Relaxed structures: K3Mg2BiO6

In K3Mg2BiO6, a fraction x of the Mg atoms was replaced by Co. Every composition used one cell of 12 atoms with 2 of these sites, and the atoms and the lattice relaxed.

K3Mg2BiO6 (C2/m), relaxed in HSE06:
{"group": "C2/m", "cell": {"a": 5.561, "b": 9.644, "c": 6.367, "beta": 106.85}, "sites": [["Bi", "2d", 0, 0.5, 0.5], ["K", "2a", 0, 0, 0], ["K", "4g", 0, 0.3275, 0], ["Mg", "4h", 0, 0.1665, 0.5], ["O", "4i", 0.2355, 0, 0.6818], ["O", "8j", 0.223, 0.3374, 0.6797]]}

K3MgCoBiO6 (C2), spin-polarized, relaxed in PBEsol:
{"group": "C2", "cell": {"a": 5.574, "b": 9.671, "c": 6.28, "beta": 107.12}, "sites": [["Bi", "2b", 0, 0.4999, 0.5], ["Co", "2b", 0, 0.1666, 0.5], ["K", "2a", 0, 0.0004, 0], ["K", "2a", 0, 0.3281, 0], ["K", "2a", 0, 0.6712, 0], ["Mg", "2b", 0, 0.8337, 0.5], ["O", "4c", 0.2211, 0.0038, 0.6829], ["O", "4c", 0.2247, 0.3283, 0.6811], ["O", "4c", 0.2366, 0.668, 0.6805]]}

K3MgCoBiO6 (C2), spin-polarized, relaxed in r2SCAN:
{"group": "C2", "cell": {"a": 5.572, "b": 9.667, "c": 6.33, "beta": 106.95}, "sites": [["Bi", "2b", 0, 0.4999, 0.5], ["Co", "2b", 0, 0.1666, 0.5], ["K", "2a", 0, 0.0009, 0], ["K", "2a", 0, 0.3266, 0], ["K", "2a", 0, 0.6724, 0], ["Mg", "2b", 0, 0.8336, 0.5], ["O", "4c", 0.2261, 0.3345, 0.6805], ["O", "4c", 0.2263, 0.6656, 0.6798], ["O", "4c", 0.2297, 0.9999, 0.6828]]}

K3Co2BiO6 (C2/m), spin-polarized, not the ground state, relaxed in PBEsol:
{"group": "C2/m", "cell": {"a": 5.561, "b": 9.664, "c": 6.235, "beta": 107.12}, "sites": [["Bi", "2d", 0, 0.5, 0.5], ["Co", "4h", 0, 0.1659, 0.5], ["K", "2a", 0, 0, 0], ["K", "4g", 0, 0.3284, 0], ["O", "4i", 0.2163, 0, 0.683], ["O", "8j", 0.2338, 0.3281, 0.6796]]}

K3Co2BiO6 (C2/m), spin-polarized, not the ground state, relaxed in r2SCAN:
{"group": "C2/m", "cell": {"a": 5.563, "b": 9.699, "c": 6.302, "beta": 106.91}, "sites": [["Bi", "2d", 0, 0.5, 0.5], ["Co", "4h", 0, 0.1687, 0.5], ["K", "2a", 0, 0, 0], ["K", "4g", 0, 0.3262, 0], ["O", "4i", 0.2297, 0, 0.6847], ["O", "8j", 0.2285, 0.3338, 0.6805]]}
